Relaxed structures: amorphous Ge31Se58S11

A learned potential made each cell by melting and quenching, and set its density. DFT then relaxed only the atoms.

A cell of the glass (Ge25S9Se47), relaxed in r2SCAN-D3:
81
Lattice="13.8202 0 0 0 13.8202 0 0 0 13.8202" pbc="T T T"
Se 8.739 0.591 0.314
Se 13.423 7.5 0.318
Se 3.898 8.163 0.415
Ge 10.051 5.41 0.526
Ge 3.333 10.465 0.501
Se 12.839 0.636 0.701
Se 1.097 11.067 0.713
S 8.114 4.314 0.869
Ge 12.36 2.852 1.396
Se 0.487 4.173 1.78
Ge 8.799 2.401 1.867
Se 10.775 10.154 1.949
Ge 11.978 8.184 2.042
Se 4.325 4.241 2.391
S 4.446 10.908 2.421
Ge 4.91 8.718 2.498
Se 10.652 6.283 2.644
S 2.313 1.037 2.732
Se 6.039 13.627 2.749
Se 7.194 8.177 2.846
Ge 2.288 3.238 3.089
Se 10.769 2.683 3.166
Se 7.361 1.589 3.622
Se 13.676 8.578 3.809
Ge 4.031 0.237 3.981
Ge 4.815 5.627 4.284
Se 3.702 7.716 4.257
Ge 10.819 10.623 4.483
Se 8.462 11.586 4.545
Se 7.219 5.607 4.623
Ge 7.888 9.377 4.904
Se 3.118 12.142 5.101
Se 1.749 4.072 5.249
Se 13.542 6.87 5.382
Se 9.934 8.407 5.417
S 4.408 1.422 5.847
Se 7.622 3.637 5.929
Se 3.785 4.743 6.211
Se 6.128 8.977 6.504
Ge 3.047 13.761 6.82
Se 0.47 10.378 6.912
Se 0.813 0.746 7.374
Ge 0.13 8.053 7.379
Se 10.349 5.86 7.626
Ge 8.179 4.761 7.961
Se 13.165 3.593 8.368
Se 6.16 6.014 8.372
S 1.84 7.008 8.384
Se 7.257 12.052 8.502
Ge 6.96 9.689 8.596
S 11.266 11.81 8.718
Ge 13.174 10.683 8.942
Se 3.24 3.607 9.04
Se 3.685 13.179 9.045
Se 11.656 5.188 9.426
Ge 1.532 0.183 9.538
Se 12.584 8.374 9.561
Se 8.757 8.554 9.719
Se 8.268 3.566 10.013
Ge 1.069 3.667 10.024
Se 5.039 9.46 9.959
Ge 6.291 4.836 10.416
Ge 0.955 7.381 10.396
Se 0.342 12.099 10.678
S 7.388 12.344 10.687
Ge 11.702 12.757 10.69
Se 11.125 1.162 10.986
Se 4.515 3.315 10.99
Se 1.122 1.648 11.349
Se 0.642 5.374 11.63
S 1.845 8.918 11.622
Ge 5.982 10.826 11.629
Ge 7.967 7.888 11.88
Se 6.193 6.34 12.222
Se 10.101 7.056 12.589
Se 10.965 11.786 12.687
Se 4.192 11.963 12.667
Ge 13.695 9.626 12.867
Ge 10.884 0.296 13.244
Se 7.363 9.745 13.236
S 11.486 3.899 13.445

A cell of the glass (Ge25S9Se47), relaxed in r2SCAN-D3:
81
Lattice="13.8202 0 0 0 13.8202 0 0 0 13.8202" pbc="T T T"
Ge 0.243 13.253 0.062
Se 5.327 3.146 0.329
Se 9.465 3.018 0.372
Se 12.927 9.498 0.423
Ge 0.241 3.136 0.743
Se 4.234 13.154 0.829
Se 1.72 4.961 1.193
Se 8.224 7.272 1.386
Se 11.811 6.035 1.455
Se 2.456 9.702 1.649
Ge 5.248 1.269 1.823
Ge 3.816 4.065 1.908
Se 6.434 10.697 1.918
Ge 10.836 3.946 2.084
Ge 0.281 10.403 2.289
Se 0.097 12.756 2.377
Se 12.659 2.471 2.547
S 7.196 0.661 2.629
Ge 8.111 9.295 2.63
Se 4.462 6.263 2.742
Se 10.14 10.568 2.868
Ge 6.81 6.274 3.02
Se 3.747 2.233 3.411
Se 7.363 4.048 3.549
Ge 6.894 12.429 3.787
Se 9.605 3.98 4.167
Se 4.427 12.602 4.433
Se 10.858 7.301 4.459
Se 13.694 9.8 4.546
Se 7.421 8.068 4.747
Ge 11.34 9.604 4.686
Se 5.549 9.455 5.195
Se 12.007 4.162 6.187
Se 1.909 5.287 6.316
Ge 5.172 13.271 6.54
Ge 11.326 6.399 6.596
Se 7.529 13.501 6.575
Se 10.448 10.19 6.82
Se 1.105 1.881 6.91
S 4.634 1.551 7.109
Se 5.505 6.111 7.133
Se 11.263 0.267 7.171
Se 8.035 3.54 7.437
Ge 0.229 4.034 7.395
Ge 5.236 8.46 7.366
Ge 6.813 1.722 7.543
Se 0.312 11.976 7.507
Se 9.282 6.618 7.725
Ge 11.783 11.867 7.819
Se 2.949 8.624 7.924
Ge 13.486 0.397 7.996
Ge 3.29 6.258 7.992
S 12.802 7.382 7.981
Se 4.275 11.811 8.232
Se 6.797 9.031 9.041
Se 9.981 5.177 9.45
Se 13.687 4.186 9.714
Ge 12.194 6.057 9.678
Ge 6.037 11.177 9.704
S 8.079 12.083 9.68
S 11.433 11.512 10.029
S 13.597 0.752 10.213
Se 6.614 1.849 10.175
Se 3.496 5.604 10.269
S 10.104 1.192 10.483
Ge 8.209 0.138 10.862
Ge 11.764 13.539 10.916
Se 4.667 0.746 10.989
Se 1.554 6.645 11.085
Se 2.069 8.959 11.31
Se 12.285 7.279 11.72
Se 5.227 10.874 11.91
S 1.437 11.956 12.526
Se 9.419 4.727 12.574
S 12.9 3.582 12.698
Ge 5.52 13.095 12.684
Ge 11.661 5.392 13.03
Se 7.766 13.691 13.15
Se 11.773 13.386 13.269
Ge 1.31 9.855 13.37
Se 1.569 1.4 13.699

A cell of the glass (Ge25S9Se47), relaxed in r2SCAN-D3:
81
Lattice="13.8202 0 0 0 13.8202 0 0 0 13.8202" pbc="T T T"
Ge 7.865 12.848 0.046
Ge 11.502 0.577 0.244
Se 7.159 10.532 0.247
Se 10.133 12.442 0.458
Ge 2.368 7.66 0.609
Se 4.111 9.116 1.087
S 13.359 13.495 1.118
Se 6.609 0.133 1.73
Se 11.171 2.343 1.734
Ge 6.183 3.946 1.711
Ge 2.877 2.003 1.884
Se 6.635 6.249 1.874
S 0.896 2.958 2.082
Ge 13.204 1.381 2.589
Se 4.03 3.881 2.677
Se 1.364 6.83 2.654
Se 3.233 13.777 2.994
Se 7.871 3.096 3.158
Se 10.238 6.27 3.219
Ge 8.059 5.428 3.588
Se 7.028 8.952 3.676
Se 9.238 13.52 4.226
Se 2.076 10.262 4.335
Ge 2.278 7.907 4.561
Se 12.267 9.17 4.638
Ge 11.655 12.674 4.66
Se 13.096 0.946 4.834
S 4.171 6.751 4.921
Se 8.853 9.694 4.924
Se 5.567 11.911 4.893
Ge 10.354 7.829 4.983
Ge 4.232 0.032 5.138
Ge 6.057 7.748 5.481
Se 5.228 2.29 5.821
Se 7.336 5.775 5.841
Ge 3.59 11.125 5.983
Se 1.078 7.038 6.432
Ge 9.222 0.104 6.492
Ge 13.291 8.743 6.723
S 2.831 13.141 6.701
S 8.854 2.35 6.916
Se 3.328 2.99 7.02
Se 10.594 6.57 7.001
Se 11.195 12.888 7.172
Se 6.154 9.119 7.439
Se 0.358 10.816 7.475
Ge 6.923 1.649 7.693
Se 3.863 9.473 7.661
Se 7.329 13.2 7.851
Se 11.614 8.219 8.292
Se 13.76 0.075 9.054
Ge 4.21 3.838 9.09
Se 4.503 6.15 9.435
Ge 13.103 11.638 9.476
Se 6.213 2.712 9.656
Se 11.563 4.438 9.854
Se 8.298 6.777 9.977
Se 0.871 6.914 10.151
Se 8.915 11.197 10.436
S 2.531 3.494 10.487
Ge 2.708 5.719 10.969
Se 5.216 10.274 10.971
Se 11.267 11.283 11.043
S 1.138 13.744 10.964
Ge 10.214 5.946 11.082
Se 0.908 11.564 11.297
Ge 7.388 9.813 11.712
Se 11.61 1.284 11.825
Se 6.885 0.017 11.953
Se 11.386 7.819 11.972
Ge 11.682 3.635 12.101
Se 7.558 7.462 12.101
Ge 13.49 6.817 12.209
Se 9.659 4.561 12.929
Se 13.614 4.617 13.151
Se 3.217 5.696 13.29
Ge 4.654 11.044 13.322
S 6.343 3.297 13.431
S 0.568 8.499 13.413
Se 3.282 1.197 13.492
Ge 5.655 1.185 13.634

A cell of the glass (Ge25S9Se46), relaxed in r2SCAN-D3:
80
Lattice="13.7586 0 0 0 13.7586 0 0 0 13.7586" pbc="T T T"
S 11.343 7.845 0.019
Se 4.684 8.915 0.092
Se 1.274 8.652 0.242
Se 10.055 2.916 0.307
Se 0.022 5.033 0.326
Ge 11.716 10.033 0.264
Se 9.585 0.594 0.437
Se 6.612 2.84 1.048
Ge 7.241 0.555 1.066
Se 9.6 10.806 1.053
Se 6.145 9.428 1.837
Ge 5.551 11.776 2.034
Se 3.106 1.444 2.145
S 12.903 10.554 2.086
Se 4.109 5.084 2.491
Ge 4.916 2.843 2.712
Ge 10.885 10.592 3.039
Se 3.538 11.43 3.233
Se 7.027 13.252 3.215
Se 0.448 7.15 3.298
S 0.411 13.62 3.641
Ge 2.624 13.57 3.818
Se 12.073 3.892 4.061
Se 10.571 8.489 4.102
Se 10.476 12.323 4.59
Ge 3.761 5.437 4.807
Ge 13.719 5.432 4.845
Ge 12.813 8.306 4.849
Se 5.79 2.384 4.877
Se 4.06 7.783 5.1
Se 0.136 10.378 5.322
Ge 0.556 1.239 5.52
Se 1.84 4.235 5.635
S 9.726 1.82 5.848
Se 5.615 4.496 5.907
Se 7.755 9.632 5.933
Ge 10.763 3.852 6.049
Se 2.838 0.399 6.063
Se 9.11 5.621 6.133
Ge 11.971 11.47 6.204
S 12.745 6.706 6.422
Se 6.506 13.215 7.264
Se 12.836 13.425 7.328
Ge 4.041 8.128 7.448
Ge 10.965 1.202 7.597
Ge 9.195 9.038 7.704
Se 4.296 10.478 7.679
Ge 6.637 10.858 7.663
Se 11.433 9.804 7.82
Se 1.836 7.541 7.986
Se 11.875 3.359 8.089
Se 9.373 6.66 8.221
Se 7.546 2.978 8.259
Se 5.732 6.853 8.511
Ge 7.645 0.719 8.95
Se 3.827 3.131 8.876
Se 9.869 13.695 9.252
Se 7.99 10.119 9.471
Ge 5.919 3.098 10.007
Se 1.484 0.075 10.202
Ge 1.788 7.894 10.311
Ge 2.388 2.268 10.531
Se 0.604 3.829 10.453
Se 2.185 10.229 10.604
Ge 5.178 6.796 10.827
Se 13.29 7.318 10.752
Se 6.421 0.974 10.982
S 3.071 6.441 11.439
Se 6.317 4.832 11.601
Se 5.988 8.812 11.839
Se 10.816 3.456 11.912
S 12.566 10.982 12.192
Ge 13.161 3.371 12.443
Ge 1.555 0.341 12.559
S 3.181 1.918 12.588
Ge 0.978 10.554 12.601
Ge 13.361 7.17 13.113
Se 13.401 1.293 13.592
S 1.989 12.241 13.72
Se 5.731 12.834 13.674

A cell of the glass (Ge25S9Se47), relaxed in r2SCAN-D3:
81
Lattice="13.8202 0 0 0 13.8202 0 0 0 13.8202" pbc="T T T"
Se 8.464 9.2 0.016
Ge 6.046 8.956 0.339
Se 12.559 0.561 0.434
Se 1.241 8.911 0.437
Se 4.664 10.913 0.423
Se 3.167 7.134 0.505
Se 7.929 12.623 0.56
Ge 0.285 12.548 0.749
Se 11.121 4.084 0.884
Ge 8.001 1.138 0.978
Se 12.967 10.589 1.076
Se 5.719 1.507 1.469
S 2.198 1.305 1.792
Se 12.043 7.452 2.146
Se 7.591 4.82 2.275
Se 6.611 8.161 2.488
Se 1.846 13.079 2.525
Ge 9.576 3.617 2.632
Ge 12.196 5.131 2.707
Se 0.694 4.66 2.788
S 9.187 1.443 2.856
Ge 5.948 3.284 3.018
Se 3.981 4.615 2.961
Ge 0.864 2.319 3.278
Se 12.586 1.267 3.633
Se 2.69 8.064 3.817
Ge 4.941 8.814 3.947
Ge 12.192 8.289 4.324
Se 5.073 11.21 4.279
Se 10.752 4.517 4.499
Se 13.577 10.184 4.673
Se 7.286 11.212 4.994
Ge 3.694 3.71 5.129
Se 9.968 8.811 5.128
Se 5.843 2.715 5.347
Se 1.977 2.022 5.412
S 12.647 1.009 5.842
Se 13.198 6.756 5.83
Se 5.621 7.556 5.837
Ge 3.277 7.305 5.981
Ge 13.394 3.096 6.477
Ge 0.095 8.867 6.64
Se 2.816 5.161 6.792
Ge 10.466 8.647 7.417
Ge 7.004 11.288 7.373
Se 2.173 8.567 7.72
Se 4.935 10.208 7.739
Ge 4.516 13.658 7.881
Se 7.232 13.692 7.935
Se 9.973 6.487 8.206
Se 12.414 9.596 8.365
Se 3.938 2.139 8.46
Se 8.848 10.176 8.619
Se 0.088 2.19 8.708
Se 9.159 0.493 9.22
S 7.385 3.662 9.224
S 6.142 7.259 9.243
S 13.616 6.025 9.636
S 3.632 12.909 9.829
Ge 4.408 10.834 9.959
Ge 5.561 2.646 10.075
Ge 11.438 6.261 10.078
Ge 13.298 3.859 10.223
Ge 7.381 8.865 10.151
Ge 6.666 5.404 10.436
Se 10.969 4.041 10.72
Se 2.828 9.389 10.918
S 6.386 10.662 11.034
S 4.796 4.443 11.185
Ge 8.271 0.609 11.445
Se 5.921 0.728 11.458
Se 11.191 8.067 11.609
Ge 8.852 7.957 11.901
Se 13.169 1.142 12.079
Se 0.628 3.156 12.186
Se 8.217 5.716 12.181
Se 9.176 12.482 12.398
Se 1.623 12.497 12.603
Se 5.011 7.22 12.941
Se 8.996 2.309 12.971
Ge 2.624 10.407 13.084

A cell of the glass (Ge25S9Se47), relaxed in r2SCAN-D3:
81
Lattice="13.8202 0 0 0 13.8202 0 0 0 13.8202" pbc="T T T"
Se 3.197 3.377 0.109
Ge 5.519 12.936 0.345
Se 9.763 7.501 0.759
Ge 13.152 9.728 0.764
Se 1.391 10.812 1.041
Ge 9.363 9.725 1.464
Ge 13.593 1.814 1.804
Se 11.304 11.177 1.769
Se 0.183 4.167 1.96
Ge 3.308 2.103 2.102
Se 13.473 7.849 2.124
Se 4.581 11.287 2.094
Se 5.476 1.073 2.218
Se 3.601 7.726 2.295
Se 1.626 0.472 2.405
Ge 1.704 9.031 2.627
Se 11.718 1.239 3.146
S 8.02 9.962 3.205
Ge 4.911 12.956 3.631
Se 3.585 3.628 3.886
Ge 1.313 4.295 4.089
S 11.428 4.824 4.053
Ge 11.725 10.916 4.255
Se 8.207 6.557 4.444
Se 0.101 11.72 4.51
Ge 3.798 6.682 4.562
Se 11.342 8.638 4.705
Ge 12.12 2.839 4.853
Ge 8.974 8.785 4.875
Se 1.486 9.895 4.867
Se 1.232 6.444 4.964
S 3.332 13.575 5.076
Se 6.689 12.656 5.163
Se 10.291 12.419 5.3
S 0.408 2.792 5.509
Ge 9.948 5.455 5.555
Se 4.655 8.897 5.55
Ge 5.026 13.619 6.53
Se 8.963 3.405 6.626
Se 10.994 2.23 6.892
Se 8.133 9.557 6.893
Se 5.615 1.949 7.347
Ge 9.87 11.16 7.341
Se 10.785 6.433 7.529
Ge 4.131 8.585 7.773
Se 6.856 5.854 8.103
S 2.247 9.707 8.293
Se 11.725 10.289 8.402
Ge 9.063 5.107 8.504
Se 3.401 6.417 8.463
Se 4.304 12.61 8.524
Se 8.9 12.632 8.839
Ge 4.978 0.9 9.377
S 12.553 13.599 9.434
Se 5.711 9.342 9.451
Ge 1.943 7.936 9.594
Se 13.579 7.108 9.711
Se 9.492 1.899 9.917
Ge 6.657 7.265 10.007
Se 13.205 3.351 10.111
Ge 11.015 11.932 10.206
Se 3.334 2.292 10.327
Ge 11.8 1.48 10.547
Se 9.378 4.141 10.622
S 8.754 7.735 10.779
Se 6.593 0.177 10.957
Se 5.68 5.966 11.733
Se 2.595 8.764 11.713
Ge 13.389 7.428 12.049
Se 13.643 4.034 12.286
Se 12.376 9.571 12.362
Ge 4.01 1.677 12.506
Se 6.388 1.917 12.509
S 11.347 1.15 12.734
Se 12.056 5.665 12.875
S 1.609 7.235 12.945
Ge 8.204 8.229 12.888
Se 3.362 13.332 13.038
Se 5.931 7.691 13.282
Se 8.28 10.564 13.365
Se 13.325 0.598 13.592
